Relaxed crystal structures

Pd2CuAl (Fm-3m), relaxed in r2SCAN:
{"group": "Fm-3m", "cell": {"a": 6.011}, "sites": [["Al", "4a", 0, 0, 0], ["Cu", "4b", 0.5, 0.5, 0.5], ["Pd", "8c", 0.25, 0.25, 0.25]]}

Pd2CuAl (I4/mmm), relaxed in r2SCAN:
{"group": "I4/mmm", "cell": {"a": 4.025, "c": 6.701}, "sites": [["Pd", "4d", 0, 0.5, 0.25], ["Cu", "2a", 0, 0, 0], ["Al", "2b", 0, 0, 0.5]]}

Pd2CuGa (I4/mmm), relaxed in r2SCAN:
{"group": "I4/mmm", "cell": {"a": 4.019, "c": 6.783}, "sites": [["Pd", "4d", 0, 0.5, 0.25], ["Cu", "2a", 0, 0, 0], ["Ga", "2b", 0, 0, 0.5]]}

MgPd2Al (Fm-3m), relaxed in r2SCAN:
{"group": "Fm-3m", "cell": {"a": 6.189}, "sites": [["Al", "4a", 0, 0, 0], ["Mg", "4b", 0.5, 0.5, 0.5], ["Pd", "8c", 0.25, 0.25, 0.25]]}
